Relaxed structures from a DFT study of interstitial Cu inside the layer in free-standing monolayer 2H-MoTe2

They can include metastable forms and reference structures, such as a clean host or a free molecule. Learned potentials proposed many of the starting structures, and made any amorphous part.

A slab (CuMo36Te72, charge -1, net moment 2 μB), relaxed in rev-vdW-DF2:
109
Lattice="21.2289 0 0 -10.6145 18.3848 0 0 0 20" pbc="T T F"
Te 7.076 2.041 8.112
Te 10.616 2.041 8.113
Te 5.291 5.1 8.124
Te 8.846 5.108 8.108
Te 12.4 5.099 8.125
Te -1.769 5.186 8.081
Te -3.539 8.185 8.143
Te 0 8.185 8.143
Te 3.534 8.174 8.112
Te 7.076 8.174 8.108
Te 10.616 8.174 8.109
Te 14.157 8.174 8.113
Te -5.301 11.241 8.113
Te -1.769 11.244 8.113
Te 1.762 11.241 8.113
Te 5.304 11.24 8.113
Te 12.386 11.24 8.113
Te 8.845 11.257 8.127
Te -7.067 14.295 8.144
Te -3.532 14.298 8.113
Te -0.006 14.298 8.114
Te 3.528 14.295 8.145
Te -8.779 17.327 8.081
Te 5.241 17.327 8.083
Te -5.296 17.359 8.143
Te -1.769 17.357 8.113
Te 1.758 17.359 8.144
Te 3.523 2.022 8.16
Te 14.168 2.022 8.162
Te 1.743 5.107 8.159
Te 15.948 5.106 8.161
Te 7.065 14.326 8.162
Te 10.625 14.326 8.161
Te -0.034 2.025 8.324
Te 17.724 2.024 8.325
Te 8.845 17.404 8.327
Mo 7.099 0.003 9.929
Mo 10.592 0.003 9.93
Mo 5.323 3.053 9.934
Mo 8.845 3.065 9.918
Mo 12.368 3.053 9.936
Mo 7.075 6.13 9.916
Mo 10.617 6.129 9.917
Mo 3.535 6.15 9.934
Mo 14.156 6.15 9.936
Mo -5.319 9.213 9.93
Mo -1.769 9.228 9.939
Mo 1.781 9.213 9.929
Mo 5.306 9.195 9.918
Mo 8.846 9.196 9.917
Mo 12.385 9.195 9.919
Mo -7.066 12.238 9.93
Mo 3.528 12.238 9.93
Mo -3.532 12.262 9.928
Mo -0.006 12.262 9.928
Mo 7.056 12.252 9.937
Mo 10.634 12.252 9.937
Mo -5.278 15.306 9.939
Mo -1.769 15.315 9.928
Mo 1.739 15.306 9.94
Mo 1.826 3.099 9.988
Mo 15.866 3.098 9.99
Mo -1.77 3.396 10.049
Mo -3.493 6.161 9.971
Mo -0.045 6.16 9.97
Mo -8.798 15.347 9.972
Mo 5.259 15.346 9.973
Mo 8.845 15.257 9.991
Mo -10.329 18.223 10.05
Mo -7.073 18.332 9.971
Mo 3.534 18.332 9.973
Mo 6.79 18.222 10.052
Cu 19.46 1.023 10.73
Te 7.093 2.045 11.74
Te 10.597 2.045 11.74
Te 5.311 5.111 11.729
Te 8.845 5.111 11.722
Te 12.38 5.111 11.731
Te -3.548 8.224 11.748
Te 0.011 8.224 11.747
Te 3.547 8.187 11.739
Te 7.078 8.171 11.723
Te 10.613 8.172 11.723
Te 14.144 8.187 11.74
Te -5.299 11.242 11.744
Te 1.76 11.241 11.744
Te 5.299 11.222 11.741
Te 8.845 11.233 11.73
Te 12.392 11.222 11.741
Te -1.769 11.256 11.748
Te -7.037 14.267 11.748
Te -3.522 14.292 11.749
Te -0.017 14.291 11.749
Te 3.498 14.266 11.749
Te -5.257 17.349 11.748
Te 1.718 17.348 11.749
Te -1.769 17.356 11.743
Te 3.588 2.028 11.765
Te 14.102 2.028 11.767
Te 1.78 5.161 11.765
Te 15.912 5.161 11.766
Te 7.036 14.266 11.768
Te 10.654 14.266 11.768
Te 0.138 2.125 11.87
Te 17.553 2.124 11.872
Te -1.769 5.284 11.917
Te 8.845 17.207 11.872
Te -8.693 17.278 11.918
Te 5.155 17.277 11.919

A slab (CuMo36Te72, charge -2, net moment 1 μB), relaxed in rev-vdW-DF2:
109
Lattice="21.2289 0 0 -10.6145 18.3848 0 0 0 20" pbc="T T F"
Te -1.769 5.282 8.074
Te -8.693 17.275 8.057
Te 5.156 17.276 8.075
Te 3.577 2.018 8.233
Te 14.11 2.018 8.242
Te 0.112 2.122 8.151
Te 17.568 2.111 8.155
Te 1.776 5.153 8.234
Te 15.923 5.156 8.242
Te -1.767 11.255 8.249
Te -3.519 14.288 8.245
Te -0.016 14.288 8.25
Te 7.04 14.27 8.234
Te 10.656 14.279 8.235
Te 8.83 17.227 8.152
Te 7.089 2.038 8.256
Te 10.599 2.038 8.26
Te 5.305 5.102 8.27
Te 8.846 5.107 8.276
Te 12.387 5.105 8.263
Te -3.546 8.225 8.251
Te 0.01 8.217 8.259
Te 3.547 8.184 8.258
Te 7.078 8.17 8.273
Te 10.614 8.17 8.276
Te 14.149 8.187 8.26
Te -5.294 11.243 8.252
Te 1.761 11.239 8.254
Te 5.3 11.221 8.259
Te 8.849 11.239 8.269
Te 12.395 11.227 8.256
Te -7.036 14.268 8.252
Te 3.503 14.267 8.259
Te -5.261 17.345 8.253
Te -1.77 17.349 8.252
Te 1.719 17.344 8.252
Cu 19.474 1.015 9.343
Mo 1.821 3.098 10.012
Mo 15.877 3.089 10.014
Mo -1.802 3.42 9.963
Mo -0.051 6.147 10.031
Mo -3.47 6.17 10.032
Mo 8.841 15.26 10.012
Mo -8.786 15.368 10.026
Mo 5.264 15.354 10.031
Mo -10.293 18.194 9.96
Mo 6.755 18.232 9.964
Mo -7.089 18.313 10.026
Mo 3.536 18.307 10.032
Mo 5.32 3.041 10.061
Mo 8.841 3.058 10.076
Mo 12.366 3.055 10.061
Mo 3.533 6.148 10.062
Mo 7.071 6.127 10.078
Mo 10.624 6.122 10.078
Mo 14.153 6.149 10.061
Mo -5.314 9.22 10.067
Mo -1.772 9.232 10.06
Mo 1.785 9.214 10.068
Mo 5.308 9.191 10.078
Mo 8.844 9.198 10.078
Mo 12.388 9.199 10.076
Mo -7.058 12.236 10.066
Mo 3.527 12.232 10.069
Mo -3.529 12.263 10.069
Mo -0.005 12.259 10.07
Mo 7.057 12.25 10.062
Mo 10.64 12.256 10.06
Mo -5.269 15.298 10.057
Mo -1.77 15.31 10.069
Mo 1.734 15.303 10.061
Mo -3.511 18.381 10.066
Mo -0.028 18.378 10.068
Te -0.05 2.02 11.662
Te 17.708 2.031 11.699
Te 8.838 17.414 11.667
Te 3.517 2.013 11.837
Te 14.166 2.015 11.832
Te 1.742 5.1 11.84
Te 15.954 5.11 11.831
Te 0.001 8.182 11.849
Te -7.063 14.294 11.848
Te 7.068 14.325 11.84
Te 10.631 14.333 11.836
Te -5.298 17.355 11.847
Te 7.073 2.034 11.883
Te 10.615 2.036 11.879
Te 5.288 5.091 11.867
Te 8.846 5.104 11.882
Te 12.405 5.095 11.872
Te -1.767 5.194 11.938
Te -3.539 8.19 11.857
Te 3.535 8.171 11.885
Te 7.077 8.171 11.886
Te 10.617 8.172 11.881
Te 14.16 8.174 11.879
Te -5.297 11.243 11.885
Te -1.768 11.245 11.885
Te 1.762 11.239 11.886
Te 5.306 11.237 11.884
Te 12.39 11.243 11.882
Te 8.85 11.26 11.868
Te -3.53 14.295 11.886
Te -0.008 14.293 11.885
Te 3.529 14.292 11.85
Te -8.771 17.32 11.943
Te 5.232 17.318 11.937
Te -1.772 17.351 11.885
Te 1.752 17.355 11.857
